Relaxed point defects in Co7Ga3 (C2/m)

Each is one defect in a periodic cell, named by the atoms that it adds and removes. Nearby atoms may have rearranged, and its site needn't be the most stable one. Unless it was free, the lattice is the bulk crystal's, which may come from another functional.

One interstitial H atom (Co35Ga15H, net moment 53.3 μB), relaxed in r2SCAN with the lattice free:
51
Lattice="6.1042 6.018 -0.1002 -10.88 -0.0114 -4.5571 -7.4176 2.0023 4.8718" pbc="T T T"
Co -6.122 4.019 -4.178
Co -7.487 2.021 -3.702
Ga -2.706 6.034 -3.325
Ga -8.813 4.037 -3.24
Co -4.108 4.029 -2.83
Co -10.213 2.025 -2.736
Ga -5.438 2.024 -2.312
Ga -5.442 6.031 -2.307
Co -0.67 6.047 -1.872
Co -6.782 4.02 -1.781
Co -12.879 2.018 -1.689
Ga -2.062 4.056 -1.384
Ga -8.19 2.017 -1.28
Ga -8.182 6.032 -1.291
Co -3.38 2.053 -0.916
Co -3.439 6.031 -0.918
Co -9.509 4.027 -0.81
Co -15.62 2.012 -0.696
Co 1.524 6.027 -0.591
Co -4.769 4.013 -0.429
Co -10.867 2.025 -0.338
Co -10.855 6.03 -0.331
H -0.072 6.257 -0.213
Co 0.001 4.048 -0.034
Co -6.117 2.012 0.067
Co -6.112 6.026 0.073
Co -12.202 4.024 0.174
Co -1.341 2.046 0.466
Co -7.461 4.019 0.574
Co -1.522 6.016 0.557
Co -13.554 2.02 0.682
Co 3.439 6.042 0.862
Co -2.738 3.998 0.956
Co -8.834 2.039 1.06
Co -8.792 6.037 1.054
Ga -4.051 1.999 1.423
Ga -4.039 6.026 1.427
Ga -10.134 4.047 1.531
Co 0.66 6.037 1.808
Co -5.443 4.02 1.93
Co -11.524 2.026 2.011
Ga -0.67 4.04 2.34
Ga -6.777 2.016 2.449
Ga -6.754 6.046 2.462
Co -2.007 6.032 2.906
Co -8.087 4.038 2.978
Ga -3.396 4.007 3.385
Ga -9.491 2.033 3.486
Co -4.69 6.013 3.851
Co -6.073 4.044 4.338
Co -7.418 2.034 4.84

One interstitial C atom (CCo56Ga24, net moment 85 μB), relaxed in r2SCAN with the lattice free:
81
Lattice="1.3415 -8.0126 -4.7646 -1.3414 -8.0127 4.7645 -12.2759 -0.0001 0.2434" pbc="T T T"
Co -6.117 -8.038 -4.145
Co -1.44 -8.069 -3.733
Ga -2.741 -10.061 -3.261
Ga -2.764 -6.02 -3.257
Ga -8.823 -8.022 -3.199
Co -4.122 -8.039 -2.765
Co -10.261 -10.007 -2.685
Co -10.272 -6.02 -2.742
Ga 0.657 -8.026 -2.377
Ga 0.657 -4.013 -2.377
Ga -5.463 -10.026 -2.258
Ga -5.421 -6.02 -2.239
Co -6.805 -12.012 -1.752
Co -0.666 -10.045 -1.832
Co -0.706 -6.02 -1.786
Co -6.781 -8.009 -1.746
Co -6.781 -4.03 -1.746
Ga -2.104 -12.029 -1.318
Ga -8.186 -9.991 -1.256
Ga -2.096 -8.045 -1.303
Ga -8.212 -6.02 -1.261
Ga -2.096 -3.994 -1.303
Co -3.496 -14.032 -0.87
Co -9.487 -11.983 -0.784
Co -3.43 -10.032 -0.835
Co -9.55 -8.014 -0.791
Co -3.402 -6.02 -0.822
Co -9.55 -4.025 -0.791
Co -3.43 -2.007 -0.835
Co -10.577 -14.032 -0.399
Co -4.809 -12.014 -0.372
Co -4.777 -8.015 -0.361
Co -4.777 -4.024 -0.361
Co -10.91 -10.031 -0.27
Co -10.921 -6.02 -0.287
Co -10.91 -2.008 -0.27
Co -6.134 -14.032 0.124
Co -6.134 -10.009 0.124
Co -6.134 -6.02 0.124
Co -6.134 -2.03 0.124
Co -12.272 -15.958 0.246
C -12.272 -14.032 0.246
Co -12.272 -12.107 0.246
Co -12.272 -8.037 0.246
Co -12.272 -4.003 0.246
Co -1.358 -10.031 0.518
Co -1.347 -6.02 0.535
Co -1.358 -2.008 0.518
Co -1.691 -14.032 0.646
Co -7.459 -12.014 0.619
Co -7.491 -8.015 0.609
Co -7.491 -4.024 0.609
Co -2.781 -11.983 1.031
Co -2.718 -8.014 1.039
Co -2.718 -4.025 1.039
Co -8.772 -14.032 1.118
Co -8.838 -10.032 1.082
Co -8.866 -6.02 1.07
Co -8.838 -2.007 1.082
Ga -4.082 -9.991 1.503
Ga -4.056 -6.02 1.508
Ga -10.164 -12.029 1.565
Ga -10.172 -8.045 1.551
Ga -10.172 -3.994 1.551
Co -5.463 -12.012 2
Co -5.487 -8.009 1.994
Co -11.562 -6.02 2.034
Co -5.487 -4.03 1.994
Co -11.602 -10.045 2.079
Ga -6.805 -10.026 2.506
Ga -6.847 -6.02 2.487
Ga -12.925 -8.026 2.625
Ga -12.925 -4.014 2.625
Co -2.007 -10.007 2.933
Co -8.146 -8.039 3.013
Co -1.997 -6.02 2.989
Ga -3.445 -8.022 3.447
Ga -9.527 -10.061 3.509
Ga -9.504 -6.02 3.505
Co -10.828 -8.069 3.981
Co -6.151 -8.038 4.393

One interstitial F atom (Co56FGa24, net moment 87.7 μB), relaxed in r2SCAN with the lattice free:
81
Lattice="1.304 -8.0719 -4.7883 -1.3215 -8.0754 4.7884 -12.2204 -0.0131 0.1872" pbc="T T T"
Co -6.01 -7.862 -4.417
Co -1.365 -8.068 -3.835
Ga -2.666 -10.096 -3.346
Ga -2.668 -6.034 -3.345
Ga -8.934 -8.058 -3.242
F -6.581 -9.13 -3.045
Co -4.031 -8.05 -2.843
Co -10.25 -10.113 -2.734
Co -10.265 -6.037 -2.723
Ga -5.422 -6.042 -2.344
Ga -5.209 -10.267 -2.184
Ga -11.559 -8.085 -2.203
Co -0.647 -10.093 -1.873
Co -0.65 -6.045 -1.874
Co -6.795 -12.107 -1.803
Co -6.76 -4.038 -1.798
Co -6.823 -7.895 -1.557
Ga -2.046 -12.12 -1.391
Ga -2.022 -8.057 -1.378
Ga -2.077 -4.041 -1.395
Ga -8.221 -5.999 -1.259
Ga -8.248 -10.156 -1.239
Co -3.396 -14.114 -0.917
Co -3.282 -10.071 -0.864
Co -3.382 -6.066 -0.912
Co -3.389 -2.022 -0.916
Co -9.555 -12.167 -0.762
Co -9.505 -8.089 -0.801
Co -9.536 -4.033 -0.778
Co -4.72 -12.105 -0.414
Co -4.712 -8.076 -0.433
Co -4.73 -4.058 -0.446
Co -10.957 -2.013 -0.371
Co -10.898 -14.163 -0.3
Co -10.861 -10.111 -0.311
Co -10.861 -6.072 -0.31
Co -6.024 -14.057 0.045
Co -0.024 -4.05 -0.012
Co -6.01 -2.044 0.041
Co -6.132 -10.088 0.057
Co -6.071 -6.051 0.075
Co -12.213 -12.127 0.186
Co -12.197 -8.091 0.189
Co -1.361 -14.116 0.488
Co -1.306 -10.093 0.506
Co -1.345 -6.071 0.491
Co -1.347 -2.03 0.481
Co -7.466 -12.124 0.581
Co -7.465 -8.086 0.627
Co -7.44 -4.044 0.573
Co -2.687 -12.088 0.956
Co -2.674 -8.09 0.968
Co -2.684 -4.057 0.955
Co -9.12 -2.307 0.956
Co -8.854 -14.147 1.079
Co -8.821 -10.102 1.095
Co -8.796 -6.092 1.085
Ga -4.051 -10.087 1.428
Ga -3.997 -6.09 1.435
Ga -10.154 -12.111 1.576
Ga -10.138 -8.089 1.554
Ga -10.237 -4.202 1.6
Co -5.429 -12.111 1.929
Co -5.429 -8.076 1.93
Co -5.353 -4.097 1.906
Co -11.529 -10.1 2.061
Co -11.582 -6.124 2.078
Ga -0.671 -12.083 2.393
Ga -6.746 -10.103 2.446
Ga -0.671 -8.106 2.399
Ga -6.737 -6.044 2.445
Ga -12.878 -4.065 2.577
Co -2.046 -10.095 2.879
Co -1.976 -6.071 2.91
Co -8.052 -8.076 2.959
Ga -3.41 -8.073 3.386
Ga -9.467 -10.085 3.513
Ga -9.49 -6.068 3.512
Co -10.849 -8.094 4.008
Co -6.033 -8.078 4.363
Co -1.376 -8.071 4.777

One interstitial B atom (BCo56Ga24, net moment 85.6 μB), relaxed in r2SCAN with the lattice free:
81
Lattice="1.343 -8.0134 -4.767 -1.3429 -8.0134 4.767 -12.2866 -0.0001 0.2445" pbc="T T T"
Co -6.123 -8.04 -4.147
Co -1.445 -8.074 -3.736
Ga -2.743 -10.066 -3.261
Ga -2.773 -6.02 -3.255
Ga -8.84 -8.012 -3.204
Co -4.126 -8.043 -2.767
Co -10.271 -10.013 -2.682
Co -10.265 -6.02 -2.69
Ga 0.659 -8.017 -2.387
Ga 0.659 -4.023 -2.387
Ga -5.468 -10.027 -2.259
Ga -5.421 -6.02 -2.237
Co -6.81 -12.011 -1.752
Co -0.665 -10.041 -1.836
Co -0.71 -6.02 -1.784
Co -6.785 -8.011 -1.748
Co -6.785 -4.03 -1.748
Ga -2.096 -12.042 -1.315
Ga -8.192 -9.987 -1.257
Ga -2.096 -8.047 -1.306
Ga -8.209 -6.02 -1.257
Ga -2.096 -3.994 -1.306
Co -3.514 -14.034 -0.871
Co -9.491 -11.98 -0.782
Co -3.432 -10.037 -0.835
Co -9.557 -8.014 -0.783
Co -3.402 -6.02 -0.823
Co -9.557 -4.027 -0.783
Co -3.432 -2.003 -0.835
Co -10.551 -14.034 -0.407
Co -4.813 -12.014 -0.372
Co -4.78 -8.017 -0.36
Co -4.78 -4.023 -0.36
Co -10.914 -10.024 -0.271
Co -10.929 -6.02 -0.286
Co -10.914 -2.016 -0.271
Co -6.139 -14.034 0.124
Co -6.139 -10.009 0.124
Co -6.139 -6.02 0.124
Co -6.139 -2.031 0.124
Co -12.283 -16.016 0.247
B -12.283 -14.034 0.247
Co -12.283 -12.051 0.247
Co -12.283 -8.036 0.247
Co -12.283 -4.005 0.247
Co -1.364 -10.024 0.52
Co -1.35 -6.02 0.535
Co -1.364 -2.016 0.52
Co -7.466 -12.014 0.62
Co -7.499 -8.017 0.609
Co -7.499 -4.023 0.609
Co -1.727 -14.034 0.656
Co -2.788 -11.98 1.031
Co -2.722 -8.014 1.032
Co -2.722 -4.027 1.032
Co -8.764 -14.034 1.119
Co -8.847 -10.037 1.084
Co -8.876 -6.02 1.072
Co -8.847 -2.003 1.084
Ga -4.086 -9.987 1.506
Ga -4.07 -6.02 1.505
Ga -10.183 -12.042 1.563
Ga -10.182 -8.047 1.555
Ga -10.182 -3.994 1.555
Co -5.469 -12.011 2
Co -5.493 -8.011 1.997
Co -11.569 -6.02 2.033
Co -5.493 -4.03 1.997
Co -11.614 -10.041 2.085
Ga -6.811 -10.027 2.508
Ga -6.858 -6.02 2.485
Ga -12.938 -8.018 2.636
Ga -12.938 -4.023 2.636
Co -2.008 -10.013 2.931
Co -2.014 -6.02 2.939
Co -8.153 -8.043 3.015
Ga -9.535 -10.066 3.51
Ga -3.439 -8.012 3.452
Ga -9.506 -6.02 3.504
Co -10.834 -8.074 3.985
Co -6.156 -8.04 4.396

One interstitial He atom (Co56Ga24He, net moment 87.2 μB), relaxed in r2SCAN with the lattice free:
81
Lattice="1.2974 -8.0632 -4.7829 -1.2998 -8.0602 4.7771 -12.1725 -0.0017 0.1642" pbc="T T T"
Co -5.877 -8.188 -4.408
Co -1.407 -8.054 -3.799
Ga -2.711 -10.072 -3.312
Ga -8.995 -8.129 -3.277
Ga -2.701 -6.034 -3.31
He -6.936 -7.308 -3.108
Co -4.092 -8.039 -2.779
Co -10.255 -10.114 -2.726
Co -10.192 -6.039 -2.746
Ga 0.626 -12.115 -2.375
Ga 0.628 -8.056 -2.376
Ga 0.641 -4.022 -2.377
Ga -5.417 -10.08 -2.325
Ga -5.304 -5.952 -2.233
Co -0.676 -10.081 -1.853
Co -6.759 -12.08 -1.787
Co -0.666 -6.036 -1.849
Co -6.77 -4.042 -1.796
Co -6.696 -8.143 -1.603
Ga -2.086 -12.092 -1.367
Ga -2.052 -8.065 -1.358
Ga -2.058 -4.01 -1.359
Ga -8.172 -10.085 -1.289
Ga -8.186 -6.01 -1.256
Co -3.416 -14.106 -0.876
Co -3.39 -10.067 -0.882
Co -3.408 -2.013 -0.88
Co -9.499 -12.076 -0.805
Co -9.466 -8.052 -0.827
Co -3.322 -6.045 -0.849
Co -9.502 -4.003 -0.787
Co -4.736 -12.076 -0.42
Co -4.697 -8.048 -0.375
Co -4.717 -4.049 -0.41
Co -10.859 -14.106 -0.345
Co -10.835 -10.069 -0.321
Co -10.827 -6.036 -0.323
Co -10.84 -2 -0.317
Co -0.025 -12.08 0.007
Co -6.089 -14.075 0.106
Co -6.065 -10.075 0.09
Co -6.095 -6.045 0.082
Co -6.047 -2.109 0.066
Co -12.174 -8.053 0.176
Co -12.172 -4.021 0.18
Co -1.361 -14.09 0.507
Co -1.349 -10.062 0.509
Co -1.322 -6.034 0.522
Co -1.37 -2.018 0.507
Co -7.422 -12.06 0.578
Co -7.439 -8.05 0.605
Co -7.443 -4.033 0.586
Co -8.884 -13.911 0.987
Co -2.695 -12.073 0.979
Co -2.668 -8.045 0.995
Co -2.699 -4.035 0.984
Co -8.777 -10.048 1.056
Co -8.785 -6.037 1.073
Co -8.778 -1.982 1.071
Ga -4.002 -10.046 1.463
Ga -10.121 -8.051 1.527
Ga -4.027 -6.047 1.466
Ga -10.157 -12.007 1.556
Ga -10.101 -4.015 1.552
Co -5.368 -12.045 1.944
Co -5.426 -8.053 1.96
Co -11.487 -6.035 2.044
Co -5.41 -4.032 1.952
Co -11.525 -10.048 2.055
Ga -6.734 -10.082 2.459
Ga -6.737 -6.032 2.482
Ga -12.819 -8.036 2.577
Co -1.972 -10.057 2.923
Co -8.067 -8.054 2.904
Co -2.002 -6.044 2.92
Ga -3.415 -8.056 3.406
Ga -9.462 -10.069 3.495
Ga -9.444 -6.044 3.489
Co -10.775 -8.045 3.997
Co -6.074 -8.065 4.379
Co -1.387 -8.053 4.764

One interstitial O atom (Co56Ga24O, net moment 88.6 μB), relaxed in r2SCAN with the lattice free:
81
Lattice="1.3348 -8.0326 -4.7764 -1.3347 -8.0326 4.7764 -12.2733 -0.0001 0.2275" pbc="T T T"
Co -6.176 -8.046 -4.134
Co -1.412 -8.046 -3.832
Ga -2.713 -10.077 -3.363
Ga -2.713 -6.015 -3.363
Ga -8.881 -8.046 -3.188
Co -4.099 -8.046 -2.892
Co -10.312 -10.04 -2.695
Co -10.312 -6.052 -2.695
Ga 0.612 -8.046 -2.423
Ga -5.455 -10.073 -2.309
Ga -5.455 -6.019 -2.309
Co -0.69 -10.071 -1.891
Co -0.69 -6.021 -1.891
Co -6.838 -8.046 -1.763
Co -6.831 -12.042 -1.749
Co -6.831 -4.05 -1.749
Ga -2.064 -12.1 -1.397
Ga -2.032 -8.046 -1.403
Ga -2.064 -3.992 -1.397
Ga -8.28 -10.06 -1.242
Ga -8.28 -6.032 -1.242
Co -3.433 -14.078 -0.927
Co -3.367 -10.103 -0.922
Co -3.367 -5.99 -0.922
Co -3.433 -2.014 -0.927
Co -9.655 -8.046 -0.784
Co -9.588 -12.06 -0.747
Co -9.589 -4.033 -0.747
Co -4.407 -8.046 -0.584
Co -4.788 -12.061 -0.414
Co -4.788 -4.032 -0.414
Co -10.926 -14.08 -0.272
Co -10.963 -10.075 -0.287
Co -10.963 -6.018 -0.287
Co -10.926 -2.013 -0.272
Co -0.013 -12.081 -0.015
Co -0.013 -8.046 -0.015
Co -0.013 -4.012 -0.015
Co -6.15 -14.068 0.099
Co -6.15 -10.077 0.099
O -6.15 -8.046 0.099
Co -6.15 -6.016 0.099
Co -6.15 -2.025 0.099
Co -1.373 -14.08 0.47
Co -1.336 -10.075 0.485
Co -1.336 -6.018 0.485
Co -1.373 -2.013 0.47
Co -7.511 -12.061 0.612
Co -7.511 -4.032 0.612
Co -7.892 -8.046 0.781
Co -2.711 -12.06 0.945
Co -2.711 -4.032 0.945
Co -2.644 -8.046 0.982
Co -8.866 -14.078 1.125
Co -8.932 -10.103 1.12
Co -8.932 -5.99 1.12
Co -8.867 -2.014 1.125
Ga -4.019 -10.06 1.44
Ga -4.019 -6.032 1.44
Ga -10.235 -12.1 1.595
Ga -10.267 -8.046 1.601
Ga -10.235 -3.992 1.595
Co -5.468 -12.042 1.947
Co -5.468 -4.05 1.947
Co -5.461 -8.046 1.961
Co -11.609 -10.071 2.089
Co -11.609 -6.022 2.089
Ga -0.68 -12.063 2.373
Ga -0.68 -4.03 2.373
Ga -6.844 -10.073 2.507
Ga -6.844 -6.019 2.507
Ga -12.911 -8.046 2.621
Co -1.987 -10.04 2.893
Co -1.987 -6.052 2.893
Co -8.2 -8.046 3.09
Ga -3.418 -8.046 3.386
Ga -9.586 -10.077 3.561
Ga -9.586 -6.015 3.561
Co -10.887 -8.046 4.03
Co -6.123 -8.046 4.332
Co -1.348 -8.046 4.762
